Relaxed structures from a DFT study of V on Si's site at the 90° Shockley partial in Si (Fd-3m)

They can include metastable forms and reference structures, such as a clean host or a free molecule. Learned potentials proposed many of the starting structures, and made any amorphous part.

The defect in the dipole's cell (Si575V, net moment 1 μB), relaxed in r2SCAN:
576
Lattice="18.8602 -18.9094 0.0129 21.0645 18.9094 -0.0214 0 0 15.3992" pbc="T T T"
Si 19.636 -16.15 0.027
Si 21.825 -15.352 0.024
Si 15.075 -12.983 0.018
Si 21.734 -12.996 0.016
Si 17.297 -12.195 0.019
Si 23.919 -12.173 0.012
Si 10.554 -9.849 0.015
Si 17.267 -9.829 0.014
Si 23.89 -9.834 0.006
Si 19.493 -9.048 0.011
Si 19.526 -6.686 0.01
Si 28.316 -5.995 0.005
Si 8.257 -5.882 0.012
Si 15.075 -5.887 0.005
Si 21.755 -5.899 0.006
Si 28.323 -3.67 0.003
Si 34.76 -3.592 0.02
Si 8.181 -3.509 0.002
Si 15.173 -3.523 0.003
Si 21.868 -3.539 0.006
Si 3.67 -2.759 0.026
Si 24.106 -2.751 -0.002
Si 17.449 -2.75 0.003
Si 17.754 -0.401 0.012
Si 36.597 -0.405 0.034
Si 1.068 0.396 0.046
Si 19.997 0.4 -0.005
Si 34.338 0.377 0.041
Si 20.275 2.75 0.004
Si 34.011 2.742 0.026
Si 7.34 2.788 0.004
Si 13.75 2.894 0.015
Si 29.378 3.434 0.044
Si 22.529 3.54 0.006
Si 15.959 3.608 0.005
Si 36.227 3.559 0.009
Si 29.382 5.83 0.012
Si 16.019 5.943 0.007
Si 22.627 5.899 0.003
Si 18.229 6.715 0.002
Si 24.874 6.669 0.008
Si 31.622 6.664 0.002
Si 24.897 9.038 0.005
Si 18.245 9.063 0.006
Si 13.843 9.829 0.019
Si 27.132 9.823 0.016
Si 20.454 9.852 0
Si 13.81 12.164 0.048
Si 20.413 12.208 0.002
Si 27.102 12.201 0.004
Si 15.994 12.971 0.006
Si 22.624 12.994 0
Si 22.524 15.353 0.002
Si 18.067 16.148 0.009
Si 30.521 -2.929 0.057
Si 3.337 -0.4 0.09
Si 7.626 0.425 0.076
Si 13.353 0.613 0.262
Si 30.59 -0.621 0.373
Si 11.138 0.615 1.255
Si 11.72 -3.42 1.807
Si 10.582 2.866 1.76
Si 18.424 -12.983 1.943
Si 25.023 -12.965 1.923
Si 13.93 -12.21 1.943
Si 20.632 -12.196 1.939
Si 13.911 -9.829 1.932
Si 20.601 -9.838 1.934
Si 27.184 -9.828 1.904
Si 29.402 -9.106 1.923
Si 9.434 -9.036 1.945
Si 16.148 -9.041 1.941
Si 22.81 -9.041 1.933
Si 29.389 -6.788 1.927
Si 16.177 -6.669 1.941
Si 22.844 -6.688 1.929
Si 9.435 -6.632 1.932
Si 18.423 -5.897 1.936
Si 25.062 -5.906 1.92
Si 11.688 -5.819 1.871
Si 25.17 -3.55 1.918
Si 18.528 -3.535 1.937
Si 27.395 -2.778 1.939
Si 33.666 -2.795 1.942
Si 14.06 -2.697 1.907
Si 20.781 -2.747 1.925
Si 28.047 -0.48 1.906
Si 33.072 -0.5 1.86
Si 21.076 -0.398 1.909
Si 23.358 0.381 1.855
Si 37.683 0.411 1.933
Si 30.559 2.608 1.934
Si 23.65 2.732 1.913
Si 4.073 2.759 1.939
Si 16.976 2.759 1.933
Si 19.203 3.549 1.929
Si 25.953 3.466 1.91
Si 32.799 3.495 1.94
Si 6.226 3.603 1.907
Si 12.716 3.729 1.919
Si 26.007 5.849 1.917
Si 19.303 5.905 1.926
Si 32.765 5.875 1.927
Si 12.738 6.035 1.927
Si 14.951 6.743 1.931
Si 21.528 6.697 1.925
Si 8.342 6.76 1.861
Si 28.275 9.02 1.938
Si 14.949 9.072 1.94
Si 21.556 9.058 1.926
Si 23.782 9.842 1.926
Si 17.147 9.857 1.928
Si 17.103 12.202 1.93
Si 23.752 12.209 1.927
Si 19.297 12.996 1.926
Si 25.975 13.006 1.929
Si 19.191 15.347 1.923
Si 21.381 16.145 1.923
Si 21.059 18.503 1.936
Si 16.319 -16.135 1.952
Si 18.523 -15.341 1.952
Si 31.567 -5.984 1.998
Si 31.522 -3.648 2.039
Si 4.827 -3.536 1.954
Si 7.051 -2.707 1.96
Si 14.536 -0.37 2.008
Si 4.47 0.412 2.009
Si 16.756 0.404 1.958
Si 28.268 6.614 1.953
Si 6.785 -0.341 2.111
V 30.571 0.206 2.547
Si 11.236 -0.341 3.465
Si 26.664 0.314 3.699
Si 9.47 3.679 3.695
Si 26.092 -9.072 3.836
Si 26.096 -6.743 3.846
Si 12.794 -6.623 3.827
Si 21.864 -3.545 3.842
Si 24.094 -2.756 3.833
Si 10.658 -2.646 3.755
Si 24.392 -0.409 3.783
Si 36.576 -0.404 3.823
Si 34.277 0.375 3.752
Si 20.287 2.75 3.848
Si 34.006 2.743 3.845
Si 13.691 2.783 3.825
Si 22.542 3.535 3.834
Si 22.639 5.9 3.842
Si 9.452 6.003 3.763
Si 18.211 6.693 3.849
Si 24.889 6.673 3.836
Si 11.645 6.769 3.849
Si 18.234 9.045 3.847
Si 24.915 9.052 3.843
Si 20.405 12.198 3.849
Si 27.145 12.249 3.847
Si 22.614 12.985 3.849
Si 22.507 15.342 3.846
Si 18.084 16.155 3.843
Si 19.644 -16.144 3.877
Si 21.831 -15.343 3.875
Si 15.077 -12.991 3.867
Si 21.735 -12.992 3.865
Si 17.298 -12.201 3.868
Si 23.927 -12.196 3.858
Si 10.55 -9.862 3.868
Si 23.892 -9.853 3.854
Si 17.27 -9.837 3.861
Si 19.494 -9.054 3.859
Si 12.78 -9.022 3.85
Si 19.528 -6.694 3.854
Si 28.312 -6.041 3.853
Si 15.058 -5.863 3.864
Si 21.753 -5.901 3.851
Si 8.32 -5.801 3.866
Si 28.328 -3.733 3.854
Si 34.776 -3.575 3.864
Si 15.132 -3.487 3.869
Si 8.306 -3.387 3.857
Si 3.645 -2.767 3.869
Si 17.428 -2.738 3.862
Si 3.321 -0.407 3.878
Si 17.736 -0.39 3.916
Si 1.085 0.405 3.858
Si 13.436 0.426 3.9
Si 20.011 0.398 3.862
Si 27.044 2.655 3.855
Si 7.296 2.89 3.858
Si 29.395 3.324 3.915
Si 15.908 3.556 3.853
Si 36.227 3.553 3.853
Si 29.391 5.763 3.882
Si 15.996 5.909 3.853
Si 31.619 6.646 3.857
Si 11.638 9.088 3.854
Si 13.849 9.832 3.866
Si 20.444 9.841 3.85
Si 27.154 9.854 3.851
Si 13.824 12.161 3.888
Si 16.001 12.984 3.854
Si 30.446 -2.815 3.99
Si 7.699 0.6 4.128
Si 29.78 -0.622 4.712
Si 9.905 0.605 5.127
Si 27.602 -0.647 5.603
Si 10.448 2.848 5.628
Si 11.709 -3.43 5.741
Si 23.35 0.395 5.73
Si 37.696 0.406 5.742
Si 8.358 6.744 5.712
Si 16.306 -16.144 5.803
Si 18.513 -15.352 5.804
Si 18.417 -12.993 5.796
Si 25.024 -12.947 5.796
Si 13.945 -12.198 5.791
Si 20.624 -12.208 5.792
Si 20.587 -9.853 5.787
Si 13.918 -9.822 5.774
Si 27.196 -9.832 5.756
Si 22.794 -9.066 5.779
Si 29.402 -9.07 5.79
Si 9.43 -9.043 5.791
Si 16.154 -9.041 5.784
Si 16.184 -6.674 5.778
Si 22.81 -6.722 5.779
Si 29.399 -6.748 5.797
Si 9.432 -6.642 5.788
Si 25.018 -5.96 5.771
Si 31.593 -5.978 5.825
Si 18.43 -5.9 5.778
Si 11.68 -5.827 5.765
Si 4.811 -3.553 5.784
Si 25.069 -3.629 5.773
Si 18.54 -3.542 5.774
Si 27.275 -2.937 5.768
Si 33.703 -2.778 5.794
Si 7.02 -2.709 5.774
Si 14.02 -2.692 5.817
Si 20.793 -2.748 5.768
Si 21.097 -0.4 5.768
Si 33.415 -0.415 5.762
Si 4.308 0.406 5.83
Si 16.6 0.41 5.84
Si 23.626 2.745 5.764
Si 4.077 2.771 5.788
Si 16.964 2.752 5.779
Si 19.2 3.541 5.769
Si 25.907 3.503 5.752
Si 32.865 3.518 5.799
Si 6.236 3.627 5.802
Si 12.663 3.58 5.752
Si 12.707 5.925 5.758
Si 19.301 5.901 5.772
Si 25.99 5.874 5.765
Si 32.788 5.89 5.781
Si 28.25 6.632 5.778
Si 14.917 6.7 5.777
Si 21.531 6.687 5.767
Si 14.934 9.042 5.786
Si 21.556 9.049 5.771
Si 28.267 9.029 5.773
Si 17.139 9.828 5.77
Si 23.783 9.83 5.769
Si 17.107 12.174 5.765
Si 23.746 12.196 5.769
Si 19.296 12.991 5.773
Si 25.968 12.991 5.77
Si 19.197 15.348 5.769
Si 21.389 16.147 5.772
Si 21.097 18.511 5.764
Si 31.573 -3.647 5.861
Si 6.519 -0.375 5.888
Si 14.275 -0.332 5.944
Si 30.647 2.669 5.89
Si 31.231 0.364 6.23
Si 9.809 -0.373 7.314
Si 10.405 -2.68 7.599
Si 24.417 -0.412 7.644
Si 26.711 0.335 7.572
Si 9.466 3.671 7.587
Si 9.444 5.993 7.638
Si 19.642 -16.148 7.729
Si 21.83 -15.349 7.725
Si 15.074 -12.989 7.721
Si 21.739 -12.992 7.717
Si 17.295 -12.198 7.722
Si 23.924 -12.166 7.713
Si 10.55 -9.859 7.718
Si 17.263 -9.833 7.715
Si 23.898 -9.824 7.707
Si 19.488 -9.051 7.711
Si 12.786 -9.046 7.7
Si 26.106 -9.045 7.682
Si 12.815 -6.661 7.676
Si 19.518 -6.69 7.71
Si 26.124 -6.707 7.695
Si 8.255 -5.881 7.711
Si 15.072 -5.891 7.705
Si 21.744 -5.904 7.704
Si 28.338 -5.943 7.717
Si 28.382 -3.599 7.724
Si 34.802 -3.629 7.692
Si 8.179 -3.508 7.702
Si 15.173 -3.525 7.702
Si 21.847 -3.544 7.704
Si 3.669 -2.76 7.724
Si 17.449 -2.751 7.699
Si 24.079 -2.759 7.695
Si 17.758 -0.402 7.704
Si 36.713 -0.406 7.694
Si 20.003 0.399 7.679
Si 34.503 0.376 7.659
Si 20.274 2.75 7.697
Si 27.023 2.691 7.664
Si 34.019 2.715 7.728
Si 7.339 2.788 7.703
Si 13.753 2.893 7.713
Si 29.333 3.434 7.733
Si 22.527 3.538 7.691
Si 15.963 3.606 7.701
Si 36.227 3.556 7.718
Si 29.364 5.829 7.712
Si 16.021 5.943 7.701
Si 22.627 5.898 7.696
Si 31.61 6.649 7.702
Si 11.649 6.734 7.678
Si 18.231 6.715 7.698
Si 24.874 6.667 7.694
Si 24.896 9.037 7.698
Si 11.645 9.055 7.683
Si 18.246 9.063 7.699
Si 13.847 9.828 7.711
Si 20.456 9.849 7.697
Si 27.132 9.818 7.702
Si 13.821 12.163 7.736
Si 20.414 12.206 7.698
Si 27.101 12.197 7.697
Si 16.015 12.946 7.69
Si 22.625 12.992 7.697
Si 22.524 15.352 7.698
Si 18.097 16.139 7.699
Si 30.592 -2.85 7.832
Si 3.339 -0.4 7.792
Si 1.074 0.397 7.751
Si 7.622 0.425 7.778
Si 13.358 0.611 7.961
Si 31.148 -0.622 8.393
Si 11.142 0.614 8.953
Si 33.331 -0.605 9.424
Si 11.722 -3.419 9.506
Si 10.584 2.864 9.458
Si 18.423 -12.987 9.643
Si 25.024 -12.966 9.623
Si 13.897 -12.249 9.642
Si 20.63 -12.199 9.639
Si 13.893 -9.857 9.632
Si 20.596 -9.843 9.633
Si 27.185 -9.83 9.602
Si 16.133 -9.058 9.641
Si 29.404 -9.11 9.619
Si 9.431 -9.035 9.643
Si 22.804 -9.046 9.632
Si 29.398 -6.793 9.622
Si 16.166 -6.682 9.641
Si 22.83 -6.696 9.628
Si 9.434 -6.631 9.631
Si 18.413 -5.905 9.635
Si 25.045 -5.917 9.618
Si 11.687 -5.818 9.57
Si 25.131 -3.566 9.619
Si 18.517 -3.541 9.637
Si 33.742 -2.899 9.638
Si 20.766 -2.751 9.626
Si 27.346 -2.798 9.644
Si 14.063 -2.696 9.607
Si 21.042 -0.398 9.615
Si 27.581 -0.439 9.58
Si 23.304 0.393 9.57
Si 37.692 0.405 9.647
Si 23.624 2.741 9.614
Si 4.073 2.757 9.64
Si 16.98 2.759 9.632
Si 32.731 3.39 9.637
Si 19.208 3.548 9.629
Si 25.916 3.491 9.612
Si 6.226 3.601 9.608
Si 12.719 3.726 9.617
Si 32.721 5.807 9.624
Si 19.304 5.906 9.626
Si 25.991 5.867 9.619
Si 12.74 6.032 9.624
Si 28.25 6.636 9.648
Si 14.954 6.738 9.626
Si 21.531 6.694 9.624
Si 8.342 6.758 9.559
Si 28.266 9.034 9.632
Si 14.955 9.065 9.632
Si 21.556 9.056 9.626
Si 23.783 9.839 9.625
Si 17.152 9.851 9.628
Si 17.111 12.194 9.63
Si 23.749 12.206 9.627
Si 19.303 12.99 9.627
Si 25.974 13.003 9.626
Si 19.2 15.341 9.625
Si 21.386 16.143 9.625
Si 21.065 18.501 9.646
Si 16.323 -16.142 9.654
Si 18.524 -15.344 9.653
Si 31.589 -6.027 9.703
Si 4.823 -3.539 9.653
Si 7.048 -2.707 9.66
Si 14.544 -0.37 9.707
Si 4.461 0.409 9.717
Si 16.768 0.404 9.657
Si 30.379 2.652 9.716
Si 31.573 -3.706 9.75
Si 6.779 -0.342 9.814
Si 29.768 0.351 9.968
Si 11.24 -0.34 11.163
Si 34.232 0.34 11.444
Si 9.471 3.675 11.394
Si 26.085 -9.082 11.533
Si 12.777 -9.023 11.548
Si 26.085 -6.756 11.541
Si 12.794 -6.624 11.526
Si 28.299 -6.061 11.539
Si 28.317 -3.756 11.542
Si 21.845 -3.551 11.545
Si 24.069 -2.762 11.538
Si 10.658 -2.645 11.454
Si 24.296 -0.407 11.522
Si 36.543 -0.415 11.522
Si 26.511 0.365 11.484
Si 33.984 2.711 11.539
Si 13.694 2.783 11.525
Si 22.539 3.537 11.549
Si 36.208 3.537 11.544
Si 22.636 5.902 11.548
Si 9.452 5.999 11.46
Si 24.885 6.675 11.548
Si 11.646 6.761 11.546
Si 11.64 9.078 11.549
Si 24.912 9.054 11.548
Si 27.143 12.252 11.548
Si 19.642 -16.148 11.579
Si 21.829 -15.347 11.576
Si 15.064 -13.006 11.562
Si 21.732 -12.996 11.564
Si 17.288 -12.211 11.565
Si 23.924 -12.202 11.557
Si 10.548 -9.861 11.563
Si 23.886 -9.859 11.552
Si 17.262 -9.846 11.56
Si 19.487 -9.06 11.557
Si 19.52 -6.7 11.554
Si 15.057 -5.864 11.564
Si 21.743 -5.906 11.551
Si 8.319 -5.8 11.565
Si 34.803 -3.61 11.591
Si 15.132 -3.487 11.57
Si 8.306 -3.385 11.556
Si 3.643 -2.77 11.572
Si 17.427 -2.738 11.566
Si 3.309 -0.411 11.589
Si 17.738 -0.389 11.625
Si 1.067 0.398 11.579
Si 13.44 0.426 11.599
Si 20.014 0.399 11.583
Si 26.987 2.695 11.571
Si 20.285 2.751 11.555
Si 7.296 2.887 11.558
Si 15.911 3.556 11.553
Si 29.356 5.835 11.601
Si 15.998 5.909 11.554
Si 31.609 6.644 11.554
Si 18.213 6.694 11.551
Si 18.234 9.047 11.554
Si 13.857 9.803 11.566
Si 20.444 9.84 11.553
Si 27.15 9.86 11.553
Si 13.84 12.122 11.59
Si 20.403 12.198 11.555
Si 16.011 12.957 11.566
Si 22.612 12.984 11.552
Si 22.504 15.341 11.553
Si 18.094 16.148 11.55
Si 30.451 -2.893 11.667
Si 29.314 3.44 11.653
Si 7.7 0.597 11.828
Si 29.863 -0.647 12.118
Si 9.908 0.604 12.825
Si 27.702 -0.632 13.219
Si 10.449 2.847 13.328
Si 11.71 -3.428 13.44
Si 27.285 -2.917 13.443
Si 8.356 6.736 13.41
Si 16.293 -16.151 13.497
Si 18.503 -15.358 13.499
Si 18.411 -12.998 13.493
Si 25.021 -12.952 13.495
Si 13.942 -12.198 13.486
Si 20.62 -12.211 13.49
Si 20.585 -9.855 13.485
Si 13.918 -9.822 13.471
Si 27.19 -9.842 13.453
Si 22.793 -9.066 13.476
Si 29.398 -9.087 13.482
Si 9.43 -9.038 13.489
Si 16.154 -9.041 13.482
Si 29.389 -6.769 13.482
Si 16.185 -6.674 13.478
Si 22.812 -6.72 13.476
Si 9.433 -6.639 13.486
Si 25.02 -5.954 13.465
Si 31.593 -6.027 13.516
Si 18.43 -5.9 13.48
Si 11.681 -5.824 13.464
Si 31.562 -3.71 13.531
Si 4.811 -3.554 13.486
Si 25.078 -3.618 13.464
Si 18.541 -3.541 13.478
Si 33.677 -2.794 13.492
Si 7.021 -2.71 13.474
Si 14.02 -2.69 13.517
Si 20.793 -2.747 13.479
Si 21.1 -0.399 13.5
Si 33.362 -0.435 13.481
Si 4.31 0.404 13.531
Si 16.599 0.412 13.545
Si 23.356 0.395 13.496
Si 37.622 0.391 13.47
Si 23.625 2.747 13.484
Si 30.626 2.706 13.547
Si 4.076 2.768 13.488
Si 16.963 2.754 13.482
Si 19.2 3.542 13.476
Si 25.904 3.507 13.497
Si 32.856 3.522 13.486
Si 6.235 3.623 13.502
Si 12.663 3.58 13.452
Si 12.707 5.925 13.459
Si 19.3 5.902 13.476
Si 25.988 5.879 13.484
Si 32.785 5.895 13.475
Si 14.919 6.696 13.481
Si 21.53 6.688 13.474
Si 28.238 6.666 13.506
Si 14.935 9.036 13.495
Si 21.555 9.05 13.475
Si 28.261 9.051 13.485
Si 17.138 9.829 13.482
Si 23.782 9.831 13.475
Si 17.103 12.176 13.489
Si 23.746 12.197 13.473
Si 19.291 12.994 13.48
Si 25.968 12.991 13.473
Si 19.191 15.353 13.485
Si 21.383 16.147 13.482
Si 21.05 18.507 13.482
Si 6.521 -0.376 13.588
Si 14.274 -0.33 13.646
Si 31.151 0.384 13.72
Si 9.812 -0.373 15.012
Si 10.406 -2.68 15.298
Si 26.924 0.275 15.325
Si 9.466 3.671 15.287
Si 9.443 5.993 15.339
Si 26.096 -9.063 15.379
Si 12.791 -9.039 15.398
Si 12.818 -6.656 15.374
Si 26.104 -6.73 15.39
Si 24.543 -0.419 15.361
Si 27.081 2.656 15.374
Si 11.647 6.735 15.379
Si 11.641 9.057 15.385
